Relaxed structures from a DFT study of the reaction O-H* + HfCl4 → O-HfCl3* + HCl (first ligand exchange) on 4H-SiC(0001), with one OH on each top Si atom

They can include metastable forms and reference structures, such as a clean host or a free molecule. Learned potentials proposed many of the starting structures, and made any amorphous part.

A slab (C48H24O12Si48), relaxed in r2SCAN+rVV10 with the first 36 atoms held:
132
Lattice="10.6518 0 0 -5.3259 9.2248 0 0 0 30" pbc="T T F"
H 0 0 6
H 5.326 0 6
H 2.663 1.538 6
H 7.989 1.538 6
H 0 3.075 6
H 5.326 3.075 6
H -2.663 4.613 6
H 2.663 4.613 6
H 0 6.15 6
H 5.326 6.15 6
H -2.663 7.688 6
H 2.663 7.688 6
C 0 0 7.098
C 5.326 0 7.098
C 2.663 1.537 7.098
C 7.989 1.537 7.098
C 0 3.075 7.098
C 5.326 3.075 7.098
C -2.663 4.612 7.098
C 2.663 4.612 7.098
C 0 6.15 7.098
C 5.326 6.15 7.098
C -2.663 7.687 7.098
C 2.663 7.687 7.098
Si 3.551 0 7.729
Si 8.877 0 7.729
Si 0.888 1.537 7.729
Si 6.214 1.537 7.729
Si -1.775 3.075 7.729
Si 3.551 3.075 7.729
Si 0.888 4.612 7.729
Si 6.213 4.612 7.729
Si -1.775 6.15 7.729
Si 3.551 6.15 7.729
Si -4.438 7.687 7.729
Si 0.888 7.687 7.729
C 3.551 0.001 9.616
C 8.877 0.001 9.616
C 0.888 1.536 9.616
C 6.214 1.536 9.616
C -1.775 3.076 9.617
C 3.551 3.076 9.616
C 0.888 4.611 9.616
C 6.214 4.611 9.616
C -1.775 6.151 9.616
C 3.551 6.151 9.616
C -4.438 7.686 9.616
C 0.888 7.686 9.616
Si 2.663 1.539 10.246
Si 7.989 1.539 10.246
Si 0 3.073 10.246
Si 5.326 3.073 10.246
Si -2.663 4.614 10.246
Si 2.663 4.614 10.246
Si 0 6.148 10.246
Si 5.326 6.148 10.246
Si -2.663 7.689 10.246
Si 2.663 7.689 10.246
Si -5.326 9.223 10.246
Si 0 9.223 10.246
C 2.663 1.542 12.129
C 7.989 1.542 12.129
C 0 3.07 12.129
C 5.326 3.07 12.129
C -2.663 4.617 12.129
C 2.663 4.617 12.129
C 0 6.145 12.129
C 5.326 6.145 12.129
C -2.663 7.692 12.129
C 2.663 7.692 12.129
C 0 9.22 12.129
C 5.326 9.22 12.129
Si 1.775 0.006 12.764
Si 7.102 0.006 12.764
Si 4.438 1.531 12.764
Si 9.764 1.531 12.764
Si 1.775 3.082 12.764
Si 7.102 3.081 12.764
Si -0.887 4.606 12.764
Si 4.438 4.606 12.764
Si -3.55 6.156 12.764
Si 1.775 6.156 12.764
Si -0.887 7.681 12.764
Si 4.439 7.681 12.764
C 1.781 0.017 14.656
C 7.107 0.017 14.656
C 4.444 1.52 14.655
C 9.77 1.52 14.656
C 1.781 3.092 14.656
C 7.107 3.092 14.656
C -0.882 4.595 14.656
C 4.444 4.595 14.655
C -3.545 6.167 14.655
C 1.781 6.167 14.656
C -0.882 7.67 14.656
C 4.444 7.67 14.656
Si 2.675 1.557 15.264
Si 8.001 1.557 15.265
Si 0.012 3.055 15.265
Si 5.338 3.055 15.264
Si -2.65 4.632 15.265
Si 2.675 4.632 15.265
Si 0.012 6.13 15.265
Si 5.338 6.13 15.264
Si -2.65 7.707 15.264
Si 2.676 7.707 15.265
Si -5.314 9.205 15.265
Si 0.013 9.205 15.264
O 2.779 1.633 16.913
O 8.105 1.634 16.913
O 0.115 2.978 16.913
O 5.44 2.979 16.913
O -2.548 4.709 16.914
O 2.779 4.708 16.913
O 0.115 6.054 16.913
O 5.441 6.053 16.913
O -2.548 7.783 16.913
O 2.779 7.784 16.913
O -5.21 9.127 16.913
O 0.116 9.129 16.913
H 1.981 2 17.324
H 7.307 2.002 17.324
H -0.683 2.61 17.323
H 4.642 2.61 17.322
H 1.981 5.076 17.324
H 7.306 5.079 17.324
H -0.683 5.685 17.324
H 4.644 5.682 17.323
H -3.347 8.151 17.323
H 1.981 8.152 17.324
H -0.682 8.762 17.324
H 4.644 8.758 17.323

A slab (C48Cl4H24HfO12Si48), relaxed in r2SCAN+rVV10 with the first 36 atoms held:
137
Lattice="10.6518 0 0 -5.3259 9.2248 0 0 0 30" pbc="T T F"
H 0 0 6
H 5.326 0 6
H 2.663 1.538 6
H 7.989 1.538 6
H 0 3.075 6
H 5.326 3.075 6
H -2.663 4.613 6
H 2.663 4.613 6
H 0 6.15 6
H 5.326 6.15 6
H -2.663 7.688 6
H 2.663 7.688 6
C 0 0 7.098
C 5.326 0 7.098
C 2.663 1.537 7.098
C 7.989 1.537 7.098
C 0 3.075 7.098
C 5.326 3.075 7.098
C -2.663 4.612 7.098
C 2.663 4.612 7.098
C 0 6.15 7.098
C 5.326 6.15 7.098
C -2.663 7.687 7.098
C 2.663 7.687 7.098
Si 3.551 0 7.729
Si 8.877 0 7.729
Si 0.888 1.537 7.729
Si 6.214 1.537 7.729
Si -1.775 3.075 7.729
Si 3.551 3.075 7.729
Si 0.888 4.612 7.729
Si 6.213 4.612 7.729
Si -1.775 6.15 7.729
Si 3.551 6.15 7.729
Si -4.438 7.687 7.729
Si 0.888 7.687 7.729
C 3.551 -0.001 9.617
C 8.877 0 9.617
C 0.888 1.538 9.616
C 6.214 1.538 9.616
C -1.776 3.075 9.617
C 3.55 3.075 9.616
C 0.887 4.612 9.616
C 6.214 4.613 9.616
C -1.775 6.15 9.616
C 3.551 6.151 9.617
C -4.439 7.688 9.617
C 0.888 7.687 9.616
Si 0.001 0.002 10.245
Si 5.327 0.001 10.246
Si 2.663 1.536 10.246
Si 7.989 1.537 10.246
Si -0.001 3.075 10.246
Si 5.325 3.076 10.246
Si -2.663 4.614 10.246
Si 2.663 4.613 10.245
Si 0.001 6.149 10.246
Si 5.327 6.149 10.244
Si -2.663 7.687 10.246
Si 2.661 7.687 10.245
C 0.002 0.003 12.131
C 5.328 0.002 12.128
C 2.663 1.535 12.128
C 7.988 1.537 12.129
C -0.002 3.074 12.127
C 5.324 3.077 12.128
C -2.663 4.615 12.128
C 2.663 4.612 12.127
C 0.002 6.149 12.127
C 5.327 6.148 12.13
C -2.663 7.687 12.129
C 2.661 7.687 12.13
Si 4.439 7.688 12.744
Si 7.101 0.003 12.768
Si 4.439 1.539 12.767
Si 9.76 1.542 12.767
Si 1.774 3.073 12.76
Si 7.101 3.077 12.761
Si -0.887 4.613 12.767
Si 4.435 4.61 12.766
Si 1.775 6.146 12.766
Si -3.548 6.151 12.768
Si -0.886 7.688 12.761
Si -3.545 9.223 12.767
C 1.773 3.071 14.637
C 7.101 3.078 14.638
C -0.885 7.688 14.638
C 4.44 7.691 14.637
C 4.439 1.54 14.653
C 9.756 1.537 14.669
C -0.886 4.614 14.653
C 4.432 4.616 14.665
C 1.781 6.147 14.666
C 7.098 6.152 14.671
C -3.547 9.217 14.669
C 1.779 9.223 14.67
Si 0 0 15.216
Si 5.317 6.156 15.229
Si 2.673 7.683 15.23
Si 2.662 1.54 15.272
Si 7.97 1.554 15.287
Si 0.002 3.075 15.272
Si 5.329 3.08 15.274
Si 2.651 4.592 15.281
Si 7.989 4.609 15.27
Si 0.002 6.154 15.274
Si -2.639 7.68 15.287
Si -0.003 9.223 15.27
O 2.592 1.448 16.908
O 7.85 1.763 16.905
O -0.042 2.967 16.908
O 5.282 3.186 16.91
O 2.529 4.382 16.9
O 7.924 4.707 16.906
O 0.117 6.165 16.91
O 5.218 6.31 16.901
O -2.399 7.68 16.905
O 2.856 7.677 16.902
O 5.271 9.129 16.909
O 0.116 9.213 16.905
H 0.375 0.653 17.38
H 2.825 2.262 17.377
H 5.894 2.593 17.369
H 0.548 3.576 17.377
H 8.188 3.91 17.387
H 5.734 5.657 17.415
H -0.703 6.395 17.37
H 2.034 7.809 17.416
H -0.705 9.04 17.388
H 7.943 1.079 17.6
H 2.879 4.991 17.579
H -3.038 7.418 17.599
Hf 4.528 7.842 18.576
Cl 6.59 6.718 19.341
Cl 2.522 9.07 19.34
Cl 3.405 5.899 19.463
Cl 0.264 0.463 19.71

A slab (C48Cl4H24HfO12Si48), relaxed in r2SCAN+rVV10 with the first 36 atoms held:
137
Lattice="10.6518 0 0 -5.3259 9.2248 0 0 0 30" pbc="T T F"
H 0 0 6
H 5.326 0 6
H 2.663 1.538 6
H 7.989 1.538 6
H 0 3.075 6
H 5.326 3.075 6
H -2.663 4.613 6
H 2.663 4.613 6
H 0 6.15 6
H 5.326 6.15 6
H -2.663 7.688 6
H 2.663 7.688 6
C 0 0 7.098
C 5.326 0 7.098
C 2.663 1.537 7.098
C 7.989 1.537 7.098
C 0 3.075 7.098
C 5.326 3.075 7.098
C -2.663 4.612 7.098
C 2.663 4.612 7.098
C 0 6.15 7.098
C 5.326 6.15 7.098
C -2.663 7.687 7.098
C 2.663 7.687 7.098
Si 3.551 0 7.729
Si 8.877 0 7.729
Si 0.888 1.537 7.729
Si 6.214 1.537 7.729
Si -1.775 3.075 7.729
Si 3.551 3.075 7.729
Si 0.888 4.612 7.729
Si 6.213 4.612 7.729
Si -1.775 6.15 7.729
Si 3.551 6.15 7.729
Si -4.438 7.687 7.729
Si 0.888 7.687 7.729
C 3.551 -0.001 9.616
C 8.877 0 9.617
C 0.888 1.538 9.616
C 6.214 1.538 9.616
C -1.776 3.076 9.617
C 3.55 3.074 9.617
C 0.888 4.612 9.616
C 6.214 4.612 9.617
C -1.776 6.15 9.617
C 3.552 6.15 9.616
C -4.439 7.688 9.617
C 0.887 7.687 9.615
Si 0.001 0.002 10.245
Si 5.327 0.001 10.244
Si 2.663 1.536 10.245
Si 7.989 1.539 10.246
Si -0.001 3.076 10.245
Si 5.325 3.075 10.247
Si -2.663 4.613 10.248
Si 2.664 4.613 10.245
Si 0 6.149 10.246
Si 5.328 6.149 10.245
Si -2.664 7.688 10.247
Si 2.662 7.687 10.243
C 0.001 0.003 12.131
C 5.328 0.001 12.124
C 2.663 1.534 12.128
C 7.989 1.539 12.129
C 0 3.076 12.127
C 5.324 3.076 12.13
C -2.664 4.614 12.132
C 2.664 4.613 12.127
C 0.001 6.148 12.128
C 5.329 6.149 12.129
C -2.663 7.688 12.131
C 2.662 7.686 12.126
Si 4.438 7.687 12.744
Si 1.778 -0.001 12.771
Si 7.102 0.002 12.759
Si -0.89 1.543 12.764
Si 4.438 1.536 12.764
Si 1.777 3.073 12.758
Si 7.098 3.076 12.768
Si -0.889 4.612 12.769
Si 4.438 4.613 12.768
Si 1.774 6.146 12.764
Si -3.547 6.152 12.771
Si -0.885 7.687 12.759
C 1.778 3.075 14.636
C -0.883 7.687 14.637
C 4.438 7.689 14.635
C 1.772 -0.001 14.677
C 4.438 1.531 14.652
C 9.76 1.543 14.662
C 7.096 3.072 14.652
C -0.891 4.612 14.661
C 4.44 4.619 14.664
C 1.777 6.147 14.661
C -3.548 6.155 14.672
C 1.781 9.222 14.652
Si 10.641 0 15.224
Si 5.324 6.161 15.239
Si 2.669 7.683 15.223
Si 2.67 1.549 15.272
Si 7.98 1.541 15.283
Si 0.008 3.078 15.26
Si 5.327 3.07 15.279
Si 2.659 4.6 15.281
Si 7.98 4.605 15.282
Si 0 6.152 15.274
Si -2.638 7.688 15.288
Si 0.006 9.218 15.257
O 2.781 1.549 16.915
O 8.055 1.567 16.917
O 0.019 2.936 16.901
O 5.407 3.093 16.916
O 2.551 4.415 16.895
O 7.896 4.68 16.919
O 0.093 6.14 16.913
O 5.242 6.354 16.901
O -2.376 7.696 16.901
O 2.813 7.661 16.901
O 5.218 9.142 16.908
O 0.179 9.204 16.892
H -0.019 0.771 17.392
H 7.296 1.247 17.427
H 2.164 2.113 17.397
H 4.611 2.801 17.38
H 0.345 3.703 17.394
H 7.96 3.838 17.392
H 5.767 5.732 17.438
H -0.722 6.406 17.364
H 1.979 7.781 17.407
H -0.619 9.055 17.417
H 2.914 5.014 17.581
H -3.054 7.601 17.606
Hf 4.354 7.903 18.582
Cl 3.666 5.713 19.407
Cl -4.079 7.18 19.364
Cl 2.208 8.597 19.51
Cl -0.276 0.761 19.617

A slab (C48Cl4H24HfO12Si48), relaxed in r2SCAN+rVV10 with the first 36 atoms held:
137
Lattice="10.6518 0 0 -5.3259 9.2248 0 0 0 30" pbc="T T F"
H 0 0 6
H 5.326 0 6
H 2.663 1.538 6
H 7.989 1.538 6
H 0 3.075 6
H 5.326 3.075 6
H -2.663 4.613 6
H 2.663 4.613 6
H 0 6.15 6
H 5.326 6.15 6
H -2.663 7.688 6
H 2.663 7.688 6
C 0 0 7.098
C 5.326 0 7.098
C 2.663 1.537 7.098
C 7.989 1.537 7.098
C 0 3.075 7.098
C 5.326 3.075 7.098
C -2.663 4.612 7.098
C 2.663 4.612 7.098
C 0 6.15 7.098
C 5.326 6.15 7.098
C -2.663 7.687 7.098
C 2.663 7.687 7.098
Si 3.551 0 7.729
Si 8.877 0 7.729
Si 0.888 1.537 7.729
Si 6.214 1.537 7.729
Si -1.775 3.075 7.729
Si 3.551 3.075 7.729
Si 0.888 4.612 7.729
Si 6.213 4.612 7.729
Si -1.775 6.15 7.729
Si 3.551 6.15 7.729
Si -4.438 7.687 7.729
Si 0.888 7.687 7.729
C 3.55 0 9.617
C 8.876 0 9.616
C 0.888 1.539 9.617
C 6.213 1.538 9.615
C -1.775 3.076 9.617
C 3.551 3.074 9.617
C 0.888 4.613 9.616
C 6.215 4.612 9.617
C -1.775 6.15 9.618
C 3.551 6.149 9.616
C -4.438 7.688 9.615
C 0.886 7.687 9.617
Si 0.002 0.002 10.242
Si 5.325 0.002 10.246
Si 2.663 1.537 10.247
Si 7.988 1.538 10.244
Si -0.001 3.077 10.247
Si 5.325 3.074 10.246
Si -2.662 4.613 10.25
Si 2.663 4.612 10.246
Si 0.001 6.148 10.249
Si 5.328 6.149 10.242
Si -2.663 7.687 10.247
Si 2.661 7.686 10.243
C 0.003 0.002 12.125
C 5.326 0.003 12.128
C 2.663 1.537 12.131
C 7.987 1.538 12.124
C -0.002 3.078 12.131
C 5.325 3.075 12.129
C -2.662 4.613 12.136
C 2.663 4.61 12.129
C 0.002 6.147 12.134
C 5.33 6.15 12.125
C -2.662 7.686 12.13
C 2.66 7.685 12.126
Si 4.438 7.688 12.739
Si 7.1 0.002 12.758
Si -0.89 1.541 12.757
Si 4.436 1.54 12.771
Si 1.773 3.073 12.767
Si 7.1 3.074 12.765
Si -0.888 4.613 12.781
Si 4.439 4.613 12.759
Si 1.776 6.143 12.768
Si -3.547 6.151 12.771
Si -0.884 7.688 12.763
Si -3.545 9.223 12.766
C 9.76 1.537 14.644
C 4.441 4.621 14.646
C -0.88 7.69 14.64
C 4.438 7.691 14.629
C 4.434 1.543 14.666
C 1.77 3.075 14.652
C 7.101 3.068 14.65
C -0.889 4.617 14.681
C 1.784 6.143 14.669
C -3.549 6.152 14.674
C -3.547 9.22 14.665
C 1.777 9.221 14.651
Si 5.321 6.162 15.232
Si 2.672 7.685 15.218
Si 5.324 9.222 15.21
Si 5.33 0.001 15.263
Si 2.656 1.544 15.284
Si 7.989 1.533 15.271
Si 0.002 3.069 15.281
Si 5.333 3.085 15.267
Si 2.668 4.597 15.284
Si 7.985 4.601 15.285
Si 0.01 6.16 15.288
Si -2.635 7.687 15.285
O 5.518 0.013 16.894
O 2.651 1.512 16.924
O 8.104 1.562 16.906
O 0.108 2.93 16.912
O 5.479 3.177 16.909
O 2.701 4.374 16.897
O 7.992 4.602 16.93
O 0.167 6.208 16.915
O 5.216 6.358 16.894
O -2.378 7.695 16.897
O 2.811 7.674 16.899
O 5.267 9.11 16.893
H 0.248 0.681 17.382
H 2.275 2.294 17.355
H -0.698 2.949 17.442
H 4.657 3.269 17.41
H 7.436 3.93 17.351
H -0.639 6.376 17.422
H 1.96 7.752 17.383
H -0.602 9.148 17.438
H 7.39 1.198 17.453
H 5.798 5.82 17.458
H 2.841 5.047 17.592
H -3.055 7.61 17.602
Hf 4.345 7.94 18.569
Cl -4.105 7.124 19.344
Cl 3.579 5.795 19.431
Cl 2.232 8.738 19.48
Cl -0.187 0.769 19.596

A slab (C48Cl4H24HfO12Si48), relaxed in r2SCAN+rVV10 with the first 36 atoms held:
137
Lattice="10.6518 0 0 -5.3259 9.2248 0 0 0 30" pbc="T T F"
H 0 0 6
H 5.326 0 6
H 2.663 1.538 6
H 7.989 1.538 6
H 0 3.075 6
H 5.326 3.075 6
H -2.663 4.613 6
H 2.663 4.613 6
H 0 6.15 6
H 5.326 6.15 6
H -2.663 7.688 6
H 2.663 7.688 6
C 0 0 7.098
C 5.326 0 7.098
C 2.663 1.537 7.098
C 7.989 1.537 7.098
C 0 3.075 7.098
C 5.326 3.075 7.098
C -2.663 4.612 7.098
C 2.663 4.612 7.098
C 0 6.15 7.098
C 5.326 6.15 7.098
C -2.663 7.687 7.098
C 2.663 7.687 7.098
Si 3.551 0 7.729
Si 8.876 0 7.729
Si 0.888 1.537 7.729
Si 6.214 1.537 7.729
Si -1.775 3.075 7.729
Si 3.551 3.075 7.729
Si 0.888 4.612 7.729
Si 6.214 4.612 7.729
Si -1.775 6.15 7.729
Si 3.551 6.15 7.729
Si -4.438 7.687 7.729
Si 0.888 7.687 7.729
C 3.551 0.001 9.617
C 8.877 0.001 9.617
C 0.888 1.536 9.617
C 6.214 1.537 9.617
C -1.775 3.076 9.617
C 3.551 3.076 9.617
C 0.888 4.611 9.617
C 6.214 4.611 9.617
C -1.775 6.152 9.617
C 3.551 6.151 9.617
C -4.438 7.686 9.617
C 0.888 7.686 9.617
Si 2.663 1.538 10.247
Si 7.989 1.539 10.246
Si 0.001 3.073 10.246
Si 5.326 3.073 10.246
Si -2.663 4.614 10.245
Si 2.663 4.614 10.246
Si 0.001 6.148 10.246
Si 5.326 6.148 10.246
Si -2.663 7.689 10.247
Si 2.663 7.689 10.246
Si -5.325 9.223 10.246
Si 0.001 9.223 10.246
C 2.663 1.541 12.131
C 7.99 1.542 12.129
C 0 3.071 12.13
C 5.326 3.071 12.129
C -2.663 4.617 12.128
C 2.663 4.616 12.129
C 0.001 6.145 12.128
C 5.326 6.145 12.129
C -2.663 7.693 12.131
C 2.664 7.692 12.129
C 0.001 9.22 12.128
C 5.327 9.22 12.13
Si 1.774 0.006 12.769
Si 7.102 0.006 12.763
Si 4.439 1.531 12.764
Si 9.765 1.531 12.765
Si 1.776 3.081 12.765
Si 7.101 3.082 12.763
Si -0.888 4.607 12.763
Si 4.438 4.606 12.764
Si -3.55 6.156 12.764
Si 1.776 6.156 12.764
Si -0.886 7.681 12.763
Si 4.44 7.681 12.765
C 1.779 0.016 14.666
C 7.108 0.017 14.654
C 4.445 1.52 14.655
C 9.77 1.521 14.656
C 1.781 3.091 14.657
C 7.107 3.093 14.653
C -0.882 4.597 14.654
C 4.444 4.595 14.656
C -3.544 6.166 14.655
C 1.782 6.166 14.655
C -0.879 7.671 14.653
C 4.446 7.671 14.657
Si 2.677 1.557 15.267
Si 8.001 1.559 15.261
Si 0.011 3.057 15.263
Si 5.339 3.055 15.264
Si -2.65 4.631 15.265
Si 2.675 4.631 15.267
Si 0.013 6.131 15.265
Si 5.339 6.13 15.263
Si -2.646 7.704 15.262
Si 2.675 7.706 15.261
Si -5.316 9.207 15.274
Si 0.014 9.206 15.264
O 2.795 1.63 16.913
O 8.103 1.638 16.908
O 0.11 2.985 16.909
O 5.443 2.98 16.913
O -2.548 4.702 16.914
O 2.779 4.704 16.916
O 0.121 6.055 16.912
O 5.449 6.056 16.912
O -2.512 7.762 16.907
O 2.787 7.779 16.91
O -5.259 9.125 16.931
O 0.122 9.13 16.912
H 2.014 2.007 17.347
H 7.302 1.995 17.324
H -0.695 2.635 17.324
H 4.646 2.611 17.324
H 1.977 5.059 17.33
H 7.301 5.056 17.328
H -0.683 5.705 17.328
H 4.651 5.699 17.332
H 1.995 8.145 17.333
H 4.574 8.733 17.284
H -0.676 8.766 17.327
H -3.318 8.036 17.369
Cl 8.767 0.192 19.828
Cl 1.366 2.167 19.905
Cl -3.896 7.56 19.874
Hf 0.299 0.227 20.551
Cl 0.261 0.207 22.847

A slab (C48Cl3H23HfO12Si48), relaxed in r2SCAN+rVV10 with the first 36 atoms held:
135
Lattice="10.6518 0 0 -5.3259 9.2248 0 0 0 30" pbc="T T F"
H 0 0 6
H 5.326 0 6
H 2.663 1.538 6
H 7.989 1.538 6
H 0 3.075 6
H 5.326 3.075 6
H -2.663 4.613 6
H 2.663 4.613 6
H 0 6.15 6
H 5.326 6.15 6
H -2.663 7.688 6
H 2.663 7.688 6
C 0 0 7.098
C 5.326 0 7.098
C 2.663 1.537 7.098
C 7.989 1.537 7.098
C 0 3.075 7.098
C 5.326 3.075 7.098
C -2.663 4.612 7.098
C 2.663 4.612 7.098
C 0 6.15 7.098
C 5.326 6.15 7.098
C -2.663 7.687 7.098
C 2.663 7.687 7.098
Si 3.551 0 7.729
Si 8.877 0 7.729
Si 0.888 1.537 7.729
Si 6.214 1.537 7.729
Si -1.775 3.075 7.729
Si 3.551 3.075 7.729
Si 0.888 4.612 7.729
Si 6.213 4.612 7.729
Si -1.775 6.15 7.729
Si 3.551 6.15 7.729
Si -4.438 7.687 7.729
Si 0.888 7.687 7.729
C 3.55 0 9.615
C 8.877 0 9.617
C 0.887 1.537 9.617
C 6.214 1.537 9.616
C -1.775 3.075 9.616
C 3.55 3.074 9.618
C 0.888 4.612 9.616
C 6.214 4.612 9.616
C -1.776 6.151 9.618
C 3.551 6.15 9.616
C -4.439 7.688 9.617
C 0.888 7.687 9.616
Si 0 0 10.249
Si 5.326 0 10.243
Si 2.661 1.536 10.247
Si 7.989 1.539 10.244
Si 0 3.075 10.245
Si 5.327 3.075 10.246
Si -2.662 4.612 10.246
Si 2.664 4.614 10.246
Si 0.001 6.149 10.245
Si 5.326 6.149 10.246
Si -2.665 7.69 10.247
Si 2.664 7.687 10.244
C 10.65 0 12.135
C 2.66 1.535 12.129
C 7.99 1.539 12.127
C 0.002 3.076 12.127
C 5.328 3.074 12.129
C -2.661 4.612 12.129
C 2.665 4.616 12.128
C 0.001 6.149 12.129
C 5.327 6.148 12.129
C -2.666 7.691 12.129
C 2.664 7.688 12.127
C -0.001 9.223 12.125
Si 1.77 0.002 12.779
Si 7.101 0.001 12.754
Si -0.887 1.541 12.763
Si 4.435 1.536 12.759
Si 1.779 3.077 12.76
Si 7.103 3.076 12.764
Si -0.886 4.612 12.766
Si 4.44 4.609 12.767
Si -3.547 6.151 12.762
Si 1.777 6.152 12.763
Si -0.892 7.685 12.759
Si 4.439 7.683 12.765
C 7.105 0.003 14.646
C 4.437 1.532 14.643
C 1.787 3.083 14.642
C -3.54 6.15 14.646
C -0.891 7.682 14.644
C 1.766 0.004 14.684
C -0.885 1.546 14.656
C 7.11 3.075 14.663
C -0.878 4.614 14.659
C 4.449 4.602 14.661
C 1.783 6.157 14.661
C 4.442 7.675 14.659
Si 8 1.537 15.241
Si 2.675 7.694 15.24
Si -0.005 9.219 15.248
Si 10.636 0 15.291
Si 2.672 1.549 15.272
Si 0.025 3.082 15.263
Si 5.338 3.058 15.269
Si -2.644 4.618 15.271
Si 2.681 4.615 15.27
Si 5.349 6.134 15.262
Si 0.011 6.155 15.265
Si -2.656 7.686 15.273
O 10.474 0.001 16.903
O 8.053 1.477 16.936
O 2.813 1.6 16.913
O 5.501 2.991 16.91
O 0.258 3.089 16.887
O -2.51 4.609 16.911
O 2.817 4.665 16.909
O 5.566 6.105 16.89
O 0.18 6.175 16.908
O -2.505 7.675 16.915
O 2.729 7.769 16.937
O 0.109 9.201 16.876
H 7.212 1.774 17.34
H 1.86 7.582 17.346
H 2.006 1.861 17.382
H 4.693 2.754 17.389
H 1.978 4.68 17.388
H 7.312 4.756 17.387
H -0.647 6.189 17.41
H -3.325 7.579 17.42
H -0.701 9.065 17.384
H -0.472 3.028 17.52
H 4.807 6.026 17.483
Hf 3.83 9.22 18.388
Cl 1.702 9.141 19.493
Cl -0.666 1.866 19.573
Cl 4.815 7.46 19.607

A slab (C48Cl3H23HfO12Si48), relaxed in r2SCAN+rVV10 with the first 36 atoms held:
135
Lattice="10.6518 0 0 -5.3259 9.2248 0 0 0 30" pbc="T T F"
H 0 0 6
H 5.326 0 6
H 2.663 1.538 6
H 7.989 1.538 6
H 0 3.075 6
H 5.326 3.075 6
H -2.663 4.613 6
H 2.663 4.613 6
H 0 6.15 6
H 5.326 6.15 6
H -2.663 7.688 6
H 2.663 7.688 6
C 0 0 7.098
C 5.326 0 7.098
C 2.663 1.537 7.098
C 7.989 1.537 7.098
C 0 3.075 7.098
C 5.326 3.075 7.098
C -2.663 4.612 7.098
C 2.663 4.612 7.098
C 0 6.15 7.098
C 5.326 6.15 7.098
C -2.663 7.687 7.098
C 2.663 7.687 7.098
Si 3.551 0 7.729
Si 8.877 0 7.729
Si 0.888 1.537 7.729
Si 6.214 1.537 7.729
Si -1.775 3.075 7.729
Si 3.551 3.075 7.729
Si 0.888 4.612 7.729
Si 6.213 4.612 7.729
Si -1.775 6.15 7.729
Si 3.551 6.15 7.729
Si -4.438 7.687 7.729
Si 0.888 7.687 7.729
C 3.552 0 9.616
C 8.876 0 9.616
C 0.888 1.537 9.616
C 6.212 1.539 9.616
C -1.775 3.075 9.616
C 3.55 3.075 9.617
C 0.889 4.614 9.616
C 6.214 4.613 9.617
C 3.551 6.15 9.617
C -1.776 6.15 9.616
C 0.889 7.686 9.617
C 6.212 7.687 9.617
Si 2.664 1.536 10.245
Si 7.987 1.538 10.243
Si 0.002 3.076 10.242
Si 5.325 3.077 10.247
Si -2.662 4.612 10.245
Si 2.664 4.613 10.247
Si 5.325 6.15 10.249
Si -0.001 6.15 10.245
Si -2.664 7.689 10.245
Si 2.664 7.687 10.248
Si 0.002 9.224 10.245
Si 5.325 9.224 10.245
C 10.649 0 12.128
C 2.667 1.535 12.127
C 7.986 1.539 12.126
C 0.005 3.076 12.124
C 5.324 3.078 12.132
C -2.662 4.612 12.128
C 2.663 4.615 12.131
C 5.325 6.149 12.134
C -0.004 6.151 12.128
C -2.666 7.69 12.126
C 2.666 7.685 12.132
C 0.004 9.222 12.127
Si -0.888 1.541 12.746
Si 1.771 0.001 12.766
Si 4.444 1.534 12.761
Si 1.783 3.073 12.758
Si 7.099 3.079 12.762
Si -0.887 4.611 12.761
Si 4.435 4.614 12.777
Si -3.55 6.152 12.762
Si 1.769 6.151 12.765
Si -0.892 7.69 12.764
Si 4.441 7.687 12.775
Si 1.779 9.22 12.763
C -0.891 1.547 14.632
C 4.449 1.528 14.645
C -3.548 6.149 14.643
C 1.764 0.002 14.656
C 1.788 3.066 14.651
C 7.099 3.079 14.661
C -0.883 4.603 14.658
C 4.43 4.61 14.68
C 1.76 6.152 14.65
C -0.897 7.692 14.652
C 4.445 7.687 14.673
C 1.788 9.219 14.66
Si 7.995 1.54 15.217
Si 0.013 3.065 15.222
Si 10.642 0.013 15.285
Si 2.676 1.525 15.263
Si 5.325 3.064 15.271
Si -2.663 4.623 15.272
Si 2.641 4.615 15.273
Si -0.012 6.156 15.273
Si 5.334 6.151 15.282
Si -2.671 7.691 15.265
Si 2.668 7.667 15.277
Si 0.005 9.22 15.273
O 5.329 0.067 16.914
O 10.536 0.148 16.899
O 2.721 1.612 16.899
O 8.117 1.586 16.908
O 0.04 2.976 16.917
O 5.445 3.029 16.92
O 2.477 4.548 16.915
O -2.729 4.797 16.896
O -0.004 6.174 16.919
O 5.356 6.228 16.927
O 2.562 7.478 16.899
O -2.626 7.739 16.915
H 0.772 3.516 17.29
H 2.489 5.423 17.337
H -0.885 6.158 17.319
H -3.428 7.41 17.347
H 2.837 0.78 17.378
H 7.287 1.839 17.354
H 4.658 2.689 17.373
H 5.728 5.447 17.362
H 0.298 8.486 17.362
H 3.109 7.959 17.542
H 8.237 4.155 17.563
Hf -0.712 1.354 18.352
Cl 8.756 3.228 19.378
Cl 3.414 8.905 19.524
Cl 1.212 1.474 19.667
